Relaxed structures: Fm-3m YSb(100) on Fm-3m GdSb(100)

1 cell of YSb(100) on 1 of GdSb(100), with [01-1] along [011]; the film is strained by +0.6% and +0.6% in the plane and +0.1% along its normal. The learned potential PET-MAD placed the film on the substrate, for up to three pairs of terminations. DFT then relaxed up to 6 Å on each side of the interface, with the rest of the substrate held and the rest of the film rigid, and the same atoms of each slab alone.

The slab of Fm-3m GdSb(100) alone (4 Gd and 4 Sb atoms), relaxed in r2SCAN+rVV10:
8
Lattice="4.4039 0 0 0 4.4039 0 0 0 23.04" pbc="T T F"
Sb 4.401 0.007 6.788
Gd 2.198 2.21 7.032
Gd 0.002 0.006 9.939
Sb 2.201 2.208 10.017
Sb 0.001 0.004 13.05
Gd 2.203 2.206 13.136
Gd 0.001 0.003 16.082
Sb 2.203 2.205 16.304

The strained slab of Fm-3m YSb(100) alone (4 Sb and 4 Y atoms), relaxed in r2SCAN+rVV10:
8
Lattice="4.4039 0 0 0 4.4039 0 0 0 23.04" pbc="T T F"
Sb 0.002 4.389 6.775
Y 2.204 2.187 7.008
Y 0.005 4.387 9.925
Sb 2.207 2.185 10.016
Sb 0.008 4.383 13.025
Y 2.213 2.181 13.103
Y 0.006 4.385 16.011
Sb 2.209 2.182 16.253
